Relaxed structures from a DFT study of a vacancy of Ga in InGaZnO4 (P2/m)

They can include metastable forms and reference structures, such as a clean host or a free molecule. Learned potentials proposed many of the starting structures, and made any amorphous part.

A periodic cell (Ga23In24O96Zn24, charge -3), relaxed in r2SCAN:
167
Lattice="-9.5138 3.2959 -8.5977 -2.0024 -9.8877 8.5977 -7.7605 6.5918 8.5977" pbc="T T T"
O -11.467 4.966 -5.434
O -8.593 3.296 -5.31
In -10.534 0.029 -4.342
In -7.647 1.649 -4.302
In -10.531 3.271 -4.341
O -6.697 0.007 -3.293
O -12.439 3.346 -3.267
O -9.58 -1.63 -3.181
O -9.52 1.648 -3.137
Zn -12.453 0.013 -1.314
Zn -6.69 0.012 -1.304
Ga -3.838 1.689 -1.262
Zn -12.441 3.31 -1.312
Zn -6.717 3.303 -1.315
Zn -12.439 6.584 -1.323
Ga -9.56 -1.646 -1.245
Ga -9.56 1.661 -1.226
Ga -9.565 4.93 -1.241
Ga -15.293 8.239 -1.246
O -4.748 0.083 -1.118
O -10.474 -3.294 -1.04
O -10.473 0.005 -0.999
O -10.477 3.298 -1.027
O -7.711 -1.65 -0.941
O -13.476 1.666 -0.912
O -7.716 1.66 -0.893
O -13.459 4.953 -0.914
O -4.012 -1.658 0.727
O -0.895 0.236 0.85
O -9.53 -4.947 0.905
O -9.537 -1.659 0.92
O -9.563 1.674 0.948
O -3.791 1.676 0.926
O -15.296 4.943 0.897
O -9.55 4.945 0.928
O -15.295 8.236 0.917
O -6.787 -3.314 1.016
O -12.551 -3.247 1.009
O -12.549 0.017 1.029
O -6.8 0.008 1.031
O -12.522 3.303 1.046
O -6.813 3.314 1.058
O -12.515 6.59 1.051
Ga -7.695 -4.945 1.213
Ga -7.675 -1.657 1.205
Ga -13.473 -1.628 1.204
Ga -7.707 1.647 1.241
Ga -13.468 1.667 1.209
Ga -13.459 4.95 1.221
Zn -10.598 -6.611 1.303
Zn -10.578 -3.319 1.276
Zn -4.754 -3.293 1.283
Zn -10.557 -0.003 1.285
Zn -4.757 -0.021 1.282
Zn -16.365 6.61 1.3
Zn -10.555 3.318 1.416
O -13.487 1.652 3.145
O -13.498 4.946 3.149
O -7.708 -4.943 3.162
O -7.693 -1.663 3.152
O -13.472 -1.646 3.151
O -7.706 1.639 3.176
O -13.473 8.234 3.16
O -10.613 -3.306 3.266
O -4.854 -3.308 3.272
O -1.939 -1.645 3.321
O -10.601 -0.005 3.265
O -4.852 0.001 3.268
O -16.393 3.309 3.254
O -4.87 3.296 3.278
O -7.735 4.944 3.255
O -16.369 6.596 3.281
O -10.59 3.339 3.386
O -10.59 6.539 3.398
In -3.827 -1.646 4.248
In -6.763 -6.587 4.261
In -9.642 -4.953 4.293
In -3.876 -4.943 4.278
In -12.518 -3.309 4.286
In -6.743 -3.295 4.277
In -9.63 -1.661 4.262
In -15.402 -1.644 4.265
In -12.522 -0.011 4.25
In -6.74 -0.007 4.276
In -9.634 1.64 4.337
In -3.877 1.649 4.275
In -15.414 1.656 4.271
In -12.543 3.294 4.299
In -6.764 3.291 4.333
In -15.415 4.953 4.281
In -12.543 6.592 4.312
In -9.684 4.939 4.705
O -8.651 -6.592 5.302
O -2.896 -6.565 5.304
O -14.421 -3.278 5.293
O -8.652 -3.304 5.288
O -2.927 -3.337 5.335
O -8.641 -0.052 5.283
O -14.423 0.002 5.276
O -14.469 3.292 5.281
O -5.848 -8.196 5.386
O -11.573 -4.96 5.403
O -5.818 -4.943 5.415
O -11.565 -1.661 5.395
O -5.785 -1.656 5.41
O -11.609 1.595 5.365
O -5.785 1.624 5.415
O -17.314 1.68 5.408
O -8.606 3.195 5.374
O -11.771 4.938 5.435
O -9.771 4.938 7.116
Zn -2.946 -6.573 7.286
Zn -8.714 -3.32 7.274
Ga -11.576 -1.684 7.346
Ga -5.809 -1.634 7.344
Zn -14.461 -0.008 7.256
Zn -8.711 -0.031 7.274
Ga -11.595 1.596 7.32
Zn -14.447 3.285 7.275
Ga -5.825 -4.927 7.351
Ga -17.322 1.636 7.362
Ga -5.803 1.663 7.365
O -12.48 -3.321 7.525
O -18.177 -0.015 7.491
O -6.726 0.005 7.547
O -9.779 1.555 7.536
O -12.508 3.2 7.462
Zn -8.741 3.3 7.458
O -6.662 3.313 7.486
Ga -11.601 4.936 7.456
Zn -8.741 6.574 7.47
O -4.023 -8.155 7.566
O -6.757 -6.551 7.578
O -9.731 -4.95 7.636
O -6.737 -3.279 7.559
O -12.501 -0.057 7.555
O -15.467 1.633 7.645
O -3.984 -4.915 7.675
O -15.442 -1.658 7.677
O -9.737 -1.689 7.654
O -8.659 3.047 9.433
O -5.814 -4.921 9.528
O -11.574 -1.697 9.529
O -5.809 -1.633 9.509
O -11.547 1.609 9.509
O -8.816 -3.326 9.638
O -8.815 -0.06 9.598
O -14.545 -0.003 9.638
Ga -3.935 -8.227 9.809
Ga -15.458 -1.655 9.818
Ga -9.728 -1.677 9.839
Ga -9.695 1.629 9.813
Zn -6.826 -6.588 9.893
Ga -9.732 -4.952 9.94
Zn -6.836 -3.276 9.893
Zn -12.564 -0.019 9.894
Zn -6.844 0.031 9.87
Zn -12.562 -3.33 10.03
O -9.722 -1.651 11.772
O -9.714 1.635 11.759
O -6.879 -3.282 11.87
O -12.605 -0.012 11.877
In -8.774 -3.292 12.933
In -11.643 -1.652 12.949
In -8.77 0.01 12.882
O -7.766 -4.939 13.998
O -10.611 -3.206 13.983
